Relaxed crystal structures

Hf2RuAl3 (R-3m), relaxed in PBE:
{"group": "R-3m", "cell": {"a": 5.251, "c": 12.745}, "sites": [["Hf", "6c", 0, 0, 0.3712], ["Ru", "3a", 0, 0, 0], ["Al", "9d", 0.5, 0, 0.5]]}
